Relaxed structures: amorphous Si67Al24Y9 oxynitride with 22% N

A learned potential made each cell by melting and quenching, and DFT then relaxed it at 0 K.

A cell of the glass, with its volume free (Al9N14O49Si26Y3), relaxed in r2SCAN+rVV10:
101
Lattice="11.0667 0 0 0 11.0667 0 0 0 11.0667" pbc="T T T"
Y 3.531 4.455 0.136
Si 8.938 6.742 0.119
O 4.004 8.641 0.227
Si 0.597 2.765 0.356
O 2.93 0.16 0.582
Si 5.791 1.088 0.56
N 9.991 2.823 0.628
N 8.76 8.365 0.571
O 7.718 1.403 0.863
Si 10.178 9.278 0.862
O 4.527 2.187 0.971
Si 3.829 9.967 1.116
N 5.435 10.628 1.198
Si 3.145 1.425 1.598
N 1.785 2.43 1.615
O 9.269 6.02 1.621
O 9.473 10.587 1.621
N 0.237 8.399 1.853
O 3.395 5.221 2.024
Y 6.922 9.152 2.027
Si 8.609 0.731 2.185
O 6.847 3.678 2.19
Al 10.65 6.802 2.388
O 2.918 9.417 2.355
Y 9.085 3.961 2.466
O 0.24 4.238 2.611
Si 1.397 9.153 2.901
O 7.425 0.022 3.052
O 3.52 1.034 3.086
Si 1.239 3.107 3.101
O 9.351 1.735 3.185
O 0.629 10.577 3.248
Si 3.503 5.016 3.594
Si 6.335 3.857 3.701
O 5.817 8.658 3.837
O 2.579 3.67 3.955
O 5 4.728 4.024
N 10.948 6.48 4.075
O 7.496 4.945 4.273
O 1.705 8.327 4.261
N 0.794 2.041 4.416
Si 0.911 0.315 4.62
N 6.385 2.465 4.639
O 2.813 6.085 4.576
Al 3.647 0.579 4.728
Al 6.926 0.589 4.668
O 9.649 3.751 4.799
Si 1.402 6.834 4.83
Al 9.883 1.998 4.938
O 2.227 10.76 5.228
Si 5.87 9.357 5.288
O 7.432 9.884 5.419
N 5.236 10.972 5.38
Si 8.539 4.724 5.498
Si 10.257 7.056 5.537
O 9.898 8.61 5.535
Al 2.197 2.873 5.613
O 10.673 0.336 5.683
O 8.268 1.37 5.67
N 3.573 1.875 6.05
O 8.985 6.173 5.966
Si 7.074 2.508 6.198
N 0.648 6.66 6.398
O 1.377 4.02 6.516
Al 8.688 9.329 6.521
O 5.458 8.496 6.689
N 7.959 3.834 6.822
Si 4.731 1.005 6.893
Si 10.277 0.502 7.317
O 10.072 2.137 7.344
Si 0.716 5.214 7.337
N 6.067 1.939 7.417
O 8.032 8.088 7.509
O 9.049 10.627 7.571
O 10.303 4.637 7.936
Si 6.549 7.884 7.936
Si 9.203 3.435 7.978
O 4.23 10.962 7.958
O 0.4 0.081 8.336
O 6.255 6.313 8.266
Al 4.478 9.316 8.267
O 1.572 5.55 8.634
O 3.335 8.142 8.846
Al 6.471 2.655 9.058
O 5.944 8.812 9.097
N 8.297 2.976 9.366
O 5.694 4.144 9.758
Si 6.166 5.708 9.764
Si 0.016 0.244 9.913
O 9.516 0.695 10.044
O 5.993 1.362 10.097
Al 0.861 5.78 10.166
Si 3.534 7.474 10.286
O 0.898 1.519 10.394
O 10.316 6.382 10.403
O 4.774 6.326 10.459
O 7.521 6.082 10.61
Si 8.914 2.069 10.661
O 1.253 4.158 10.839
O 0.075 9.928 10.75
O 2.319 6.563 10.862

A cell of the glass, with its volume free (Al9N13O48Si24Y4), relaxed in r2SCAN+rVV10:
98
Lattice="10.6806 0 0 0 10.6806 0 0 0 10.6806" pbc="T T T"
Si 2.017 2.64 0.071
O 9.033 0.769 0.165
Al 5.638 5.982 0.199
Si 3.316 8.25 0.156
N 7.43 6.713 0.324
O 10.106 6.726 0.36
O 1.721 7.709 0.518
O 9.046 4.343 0.585
O 0.648 3.149 0.702
O 3.028 1.714 0.874
O 3.332 9.717 0.894
N 4.3 7.163 0.976
O 6.877 2.624 1.137
Al 7.742 8.242 1.295
Si 3.385 0.415 1.729
Al 9.056 0.318 1.887
O 9.067 9.116 2.148
O 4.922 0.65 2.218
Si 6.224 1.656 2.266
O 5.738 5.482 2.259
O 7.354 0.445 2.51
Y 10.07 3.464 2.498
Al 5.204 7.207 2.547
O 6.503 8.453 2.551
N 10.217 1.265 2.791
Y 1.966 7.097 2.797
O 2.298 0.374 2.913
Si 5.288 4.423 3.443
N 5.917 2.78 3.524
O 3.655 4.522 3.543
Si 0.995 1.15 3.592
Si 9.592 8.593 3.67
N 0.611 8.655 3.682
O 1.384 2.728 3.799
O 9.196 7.015 3.822
O 3.991 7.432 3.83
Al 6.797 9.831 3.814
N 0.783 5.427 3.881
Al 2.127 4.191 4.328
N 8.842 4.44 4.458
Si 9.902 5.708 4.517
O 8.445 9.369 4.579
O 6.046 5.074 4.736
O 0.901 0.353 5.013
O 6.632 0.569 4.959
O 5.672 9.037 4.985
Si 6.001 2.04 5.106
Si 1.249 9.456 5.051
Si 4.238 8.328 5.235
O 2.856 9.217 5.228
Si 7.427 4.465 5.403
O 4.436 2.023 5.611
N 6.973 2.986 6.127
O 2.657 4.032 6.108
N 0.314 8.799 6.334
O 9.87 6.313 6.438
O 1.754 6.398 6.506
O 4.372 7.54 6.589
Si 3.436 2.639 6.685
O 7.536 5.386 6.746
Y 7.494 9.773 6.729
O 2.199 1.663 6.959
Si 0.496 7.252 6.993
Si 2.122 5.075 7.416
O 9.257 2.35 7.522
Si 7.661 2.355 7.573
Si 8.575 6.222 7.567
O 6.761 0.978 7.663
O 7.994 7.682 7.882
Si 0.033 9.428 7.913
O 4.178 3.03 8.066
O 0.85 4.431 8.114
Al 4.204 7.159 8.248
Si 2.274 0.812 8.342
N 3.443 5.506 8.333
N 9.238 10.132 8.266
O 1.331 10.23 8.328
O 3.768 0.352 8.524
O 6.093 9.396 8.454
N 0.285 7.758 8.594
Al 5.462 0.331 8.757
O 8.989 5.493 8.975
O 7.51 3.01 9.118
Si 4.042 4.216 9.228
O 5.637 6.851 9.225
Y 10.07 3.258 9.289
Al 6.9 8.047 9.278
O 3.355 8.308 9.256
O 1.51 1.796 9.434
Si 9.108 10.126 9.93
O 5.628 1.42 10.075
N 5.426 4.276 10.186
Si 6.333 2.848 10.279
O 2.837 3.912 10.275
Si 0.343 7.837 10.29
O 7.791 9.2 10.448
Si 8.8 5.794 10.645
O 10.428 9.326 10.556

A cell of the glass, with its volume free (Al9N14O49Si26Y3), relaxed in r2SCAN+rVV10:
101
Lattice="11.0049 0 0 0 11.0049 0 0 0 11.0049" pbc="T T T"
Si 7.232 4.728 0.121
O 8.194 8.075 0.21
N 5.298 0.891 0.331
O 10.927 6.928 0.396
Al 3.524 3.911 0.544
Si 10.062 0.376 0.552
O 2.116 2.916 0.557
N 0.089 1.692 0.743
Al 9.199 6.726 0.736
O 2.249 7.658 0.908
N 3.807 9.713 0.94
Si 6.128 2.222 1.042
Si 5.296 5.978 0.986
N 5.01 7.605 0.973
O 4.873 3.194 1.335
Si 4.237 0.223 1.538
N 6.699 5.32 1.697
O 3.76 5.37 1.652
Si 0.815 7.358 1.672
Si 3.601 8.226 1.722
Al 1.451 1.843 1.964
O 9.426 10.924 1.978
O 2.888 0.94 2.093
O 7.084 1.848 2.271
O 1.287 6.034 2.562
N 9.072 6.466 2.642
O 0.347 8.55 2.596
O 5.164 0.143 2.895
Al 8.323 0.934 2.998
Si 2.844 5.889 2.988
Si 7.438 5.919 3.086
N 3.54 7.45 3.271
O 6.247 6.827 3.734
O 1.083 1.977 3.799
O 9.375 1.988 3.878
Y 9.908 9.398 3.884
O 10.706 4.231 4.022
Si 9.693 5.522 3.981
O 2.96 4.731 4.07
O 8.033 10.573 4.077
Si 4.942 7.606 4.28
N 8.075 4.985 4.373
O 5.416 9.108 4.421
Si 4.856 10.629 4.39
Si 10.663 2.658 4.495
O 3.282 10.631 4.643
Al 2.4 1.076 4.912
O 3.673 2.284 5.045
O 10.302 6.504 5.19
O 10.735 10.665 5.35
Si 3.301 3.813 5.377
O 5.808 0.291 5.573
O 4.473 7.014 5.705
Al 7.451 10.602 5.704
O 4.712 4.39 5.94
Si 7.646 4.685 5.971
N 10.608 2.431 6.261
O 7.294 3.139 6.328
O 7.82 8.979 6.317
O 1.726 0.914 6.495
O 2.166 3.864 6.476
Si 0.149 0.621 6.61
Si 5.054 5.83 6.612
O 6.669 5.81 6.604
O 8.359 0.67 6.776
O 9.056 4.865 6.803
Si 10.173 6.064 6.793
Al 8.814 2.414 6.909
Y 5.294 1.834 7.294
Al 0.774 3.63 7.478
O 9.63 7.412 7.504
O 0.403 5.43 7.591
Si 8.269 8.252 7.663
N 10.62 0.137 8.149
O 4.384 5.966 8.057
Al 8.795 0.188 8.512
O 8.922 2.664 8.646
O 4.995 3.457 8.637
O 4.51 0.397 8.653
O 7.236 7.511 8.694
O 8.495 9.459 8.859
N 6.977 1 8.967
O 1.238 9.028 8.968
O 0.859 3.085 9.141
Si 4.632 4.873 9.249
Si 0.655 10.466 9.35
Y 1.919 7.179 9.579
O 3.78 8.075 9.621
Si 5.664 0.238 9.762
O 1.682 0.683 9.833
Si 7.955 2.098 9.808
Si 7.437 8.618 9.932
O 3.216 4.899 10.093
N 6.067 9.569 10.13
Si 1.123 2.122 10.395
O 8.896 0.84 10.464
N 5.737 5.351 10.46
Si 4.7 8.765 10.712
O 10.758 10.174 10.73
O 8.649 5.371 10.789
N 7.225 3.044 10.959

A cell of the glass, with its volume free (Al9N14O49Si26Y3), relaxed in r2SCAN+rVV10:
101
Lattice="10.7808 0 0 0 10.7808 0 0 0 10.7808" pbc="T T T"
O 0.641 0.926 0.25
O 2.515 2.864 0.397
O 6.516 5.635 0.409
O 1.257 5.875 0.433
O 5.179 3.146 0.512
Si 3.759 3.914 0.546
O 3.045 0.155 0.652
Al 0.401 4.454 0.875
N 1.46 8.607 0.934
Si 8.134 9.071 0.871
N 6.774 8.127 1.061
O 9.532 8.347 1.189
O 9.121 1.529 1.281
O 4.228 8.645 1.268
Si 7.571 1.124 1.413
Si 2.845 9.507 1.43
Si 10.633 1.045 1.666
O 3.533 4.781 1.891
Al 6.889 6.525 1.913
O 7.526 10.317 1.862
Si 0.094 8.745 2.072
Al 5.809 9.27 2.237
O 0.596 2.251 2.437
O 6.772 1.998 2.454
N 10.622 4.744 2.548
N 10.579 10.37 2.621
O 4.998 10.755 2.725
O 8.342 6.407 2.886
O 5.609 6.026 2.962
O 2.617 9.762 3.025
Si 10.002 6.168 3.165
Si 4.404 5.017 3.28
N 0.135 7.562 3.264
Al 0.574 3.506 3.625
O 5.02 3.542 3.592
Si 6.516 3 3.665
O 7.654 4.097 3.674
O 6.244 8.549 3.806
Si 3.785 10.647 3.771
O 8.841 1.039 4.106
O 3.105 1.269 4.175
Si 10.103 10.728 4.283
Al 7.909 5.555 4.509
O 3.557 5.366 4.593
O 0.509 0.913 4.845
O 9.652 5.793 4.798
N 1.592 3.339 5.113
O 4.326 9.848 5.072
Si 1.893 1.657 5.182
O 6.658 2.344 5.172
Si 5.875 9.313 5.172
Si 7.765 1.139 5.318
N 9.689 9.548 5.393
O 6.885 10.603 5.359
Y 10.706 7.597 5.507
Al 3.003 4.288 5.857
O 7.027 5.748 6.007
O 4.028 2.97 6.528
O 2.325 0.93 6.608
O 8.618 1.612 6.61
N 6.079 8.546 6.679
O 1.57 7.206 6.806
Al 7.156 7.153 7.124
Y 5.757 4.13 7.182
Al 9.226 9.632 7.16
O 3.796 5.321 7.37
O 4.964 0.223 7.538
N 8.905 7.786 7.512
Al 3.87 1.578 7.731
O 10.676 2.891 7.702
N 10.598 0.106 7.778
Si 9.767 1.572 7.768
Si 1.515 0.233 7.929
Si 5.9 9.768 7.867
O 10.085 5.396 8
O 2.09 9.498 8.056
O 7.54 10.418 8.069
Si 1.689 7.956 8.195
O 1.702 4.565 8.552
O 6.477 6.188 8.578
O 5.181 2.534 8.713
Si 0.134 4.162 8.667
Si 9.702 6.854 8.689
Si 2.984 5.509 8.774
N 2.418 1.252 8.975
O 8.897 1.599 9.134
N 2.765 7.159 9.347
N 0.305 7.664 9.262
O 5.634 9.107 9.294
O 7.133 3.854 9.444
Si 7.916 0.392 9.523
Si 7.315 5.453 9.812
O 8.724 6.25 9.911
Si 6.085 2.646 10.049
O 3.88 4.95 10.041
O 10.528 3.839 10.197
O 8.515 9.9 10.305
Y 5.052 7.475 10.365
N 6.848 1.222 10.594
Si 2.185 1.287 10.63
Si 1.385 7.321 10.57

A cell of the glass, with its volume free (Al9N13O48Si24Y4), relaxed in r2SCAN+rVV10:
98
Lattice="10.8279 0 0 0 10.8279 0 0 0 10.8279" pbc="T T T"
Si 7.886 5.073 0.166
Si 4.438 0.984 0.342
O 3.003 0.155 0.527
Si 9.213 2.334 0.668
O 1.236 9.04 0.684
O 4.628 8.69 0.829
O 8.785 3.929 0.97
O 7.985 6.339 1.161
O 4.352 4.571 1.394
Si 1.866 10.366 1.5
Y 7.078 0.354 1.85
N 5.094 1.505 1.787
O 0.814 0.655 1.95
Al 1.629 7.858 2.08
N 9.116 1.568 2.198
N 3.202 6.939 2.162
Si 4.593 7.894 2.296
Si 7.523 7.25 2.412
Si 3.46 5.314 2.539
O 5.929 6.98 2.493
O 7.588 8.94 2.452
O 2.275 9.399 2.749
O 2.119 4.524 2.784
O 0.343 7.148 2.907
Si 10.636 1.373 3.028
O 0.087 2.963 3.204
Y 8.818 3.968 3.422
Si 4.761 1.405 3.453
O 4.647 8.893 3.613
O 3.419 0.578 3.712
O 6.716 3.831 3.722
N 8.519 6.907 3.75
O 4.355 5.272 3.904
O 9.965 9.356 3.871
O 6.227 0.814 3.972
Al 1.117 4.075 4.081
Si 10.201 6.725 4.114
Al 8.357 8.803 4.158
O 10.509 5.122 4.287
Al 3.058 9.819 4.327
Si 5.363 4.193 4.492
N 0.002 0.841 4.632
N 4.53 2.677 4.739
Si 0.046 10.006 5.061
Al 5.603 8.814 5.218
O 1.561 9.493 5.214
N 7.315 9.354 5.548
O 8.904 3.169 5.574
O 5.629 7.158 5.607
O 10.511 7.234 5.631
N 1.85 3.554 5.684
O 4.147 9.668 5.844
Al 9.963 1.722 5.915
Si 3.225 2.61 5.924
O 5.785 4.601 6.03
O 8.459 0.833 6.104
Y 6.521 1.904 6.09
O 2.89 1.054 6.318
N 9.975 9.668 6.547
Si 5.542 6.074 6.742
Si 8.287 10.133 6.73
Si 10.298 8.049 7.027
Si 3.783 10.735 7.042
Si 8.869 3.518 7.242
O 9.076 5.114 7.223
Al 1.15 3.948 7.316
O 3.931 3.047 7.405
O 4.083 6.22 7.419
O 5.278 0.456 7.476
N 10.449 2.745 7.578
O 8.908 7.591 7.799
O 6.682 6.148 7.896
N 7.593 2.777 7.98
O 1.683 5.382 8.124
O 0.666 7.909 8.051
Si 8.264 6.17 8.155
N 7.702 10.48 8.325
O 3.147 10.147 8.352
Si 3.092 5.946 8.658
O 1.793 2.824 8.79
Al 5.963 10.226 8.842
Al 7.836 1.328 8.985
Si 3.457 3.101 8.97
O 0.411 0.443 9.065
Si 0.329 2.008 9.051
O 5.396 8.625 9.063
Y 1.448 9.37 9.276
N 3.802 4.642 9.578
O 3.123 7.34 9.622
O 8.564 5.616 9.65
O 4.059 2.058 9.999
Si 4.622 7.866 10.217
O 5.69 0.168 10.445
O 10.461 2.532 10.443
O 5.37 6.497 10.599
O 8.054 1.508 10.702
O 6.48 4.299 10.746
Si 4.975 4.94 10.793

A cell of the glass, with its volume free (Al9N14O47Si25Y3), relaxed in r2SCAN+rVV10:
98
Lattice="10.5556 0 0 0 10.5556 0 0 0 10.5556" pbc="T T T"
O 2.454 7.242 0.002
O 0.223 5.769 0.113
Si 1.159 10.007 0.063
O 6.869 6.221 0.179
Al 4.062 3.71 0.489
N 8.866 1.517 0.559
O 2.269 4.114 0.585
O 2.627 9.699 0.746
Si 7.926 0.115 0.896
N 8.572 4.27 0.853
O 0.073 9.206 1.077
O 6.421 0.693 1.246
Si 2.955 8.175 1.198
Si 7.619 5.539 1.443
O 4.496 7.762 1.597
Si 8.941 2.823 1.689
N 5.143 3.189 1.867
O 8.67 6.712 1.899
Si 6.156 1.913 2.271
O 8.545 10.041 2.333
O 10.247 3.018 2.565
Si 10.08 9.633 2.581
O 7.653 2.551 2.719
O 3.851 5.295 2.718
O 6.6 5.253 2.665
O 2.414 2.371 2.823
Y 1.481 4.145 2.767
N 2.378 7.608 2.761
Si 3.972 6.939 2.922
O 0.59 0.079 3.143
Si 5.239 4.405 3.094
O 10.199 8.172 3.431
Al 2.038 0.927 3.597
O 5.767 1.383 3.749
Al 8.936 6.726 3.657
O 5.871 9.368 3.86
O 3.463 10.549 3.917
Si 1.195 7.626 3.995
O 4.92 7.028 4.179
Si 4.996 0.078 4.321
O 9.054 4.985 4.289
N 0.865 6.041 4.434
O 7.608 7.481 4.378
N 5.354 4.101 4.748
Si 6.146 7.997 4.681
Y 7.766 3.145 5.031
O 1.537 8.841 5.036
O 2.763 3.293 5.322
O 1.34 1.131 5.427
Si 10.276 5.248 5.42
O 8.821 1.386 5.707
Si 4.053 4.186 5.778
O 5.206 0.226 5.917
O 0.296 3.722 5.917
Si 1.176 10.081 6.063
Si 1.543 2.661 6.226
O 3.343 5.629 6.198
O 5.885 8.128 6.233
N 9.512 6.308 6.497
N 10.137 9.729 6.592
O 6.666 2.273 6.87
O 7.831 4.49 6.86
Si 9.042 0.443 6.958
Si 6.022 0.824 7.132
Al 9.977 7.947 7.088
O 2.309 10.015 7.205
O 4.532 3.565 7.306
O 1.26 7.372 7.345
Si 2.532 6.28 7.435
O 7.406 10.42 7.526
Si 8.164 6.026 7.62
Al 6.397 3.865 7.683
Al 5.355 7.529 7.725
N 2.131 2.379 7.775
O 3.566 7.49 7.989
N 6.265 5.954 8.084
O 4.853 1.081 8.232
Si 3.77 2.302 8.181
N 8.442 7.861 8.191
Al 2.188 8.66 8.237
O 9.418 1.138 8.365
O 2.143 5.229 8.559
O 5.833 8.786 8.822
Si 7.396 9.106 8.777
O 8.894 5.551 9.07
O 6.38 3.768 9.436
O 0.885 8.968 9.372
N 10.489 3.272 9.627
Al 1.695 2.664 9.68
Si 5.971 5.344 9.673
Si 9.957 1.665 9.806
O 3.569 2.559 9.787
Si 9.689 4.616 10.135
N 0.945 1.03 10.236
Al 1.96 5.627 10.247
N 8.074 9.544 10.235
O 4.47 5.25 10.278
Y 9.4 7.667 10.361
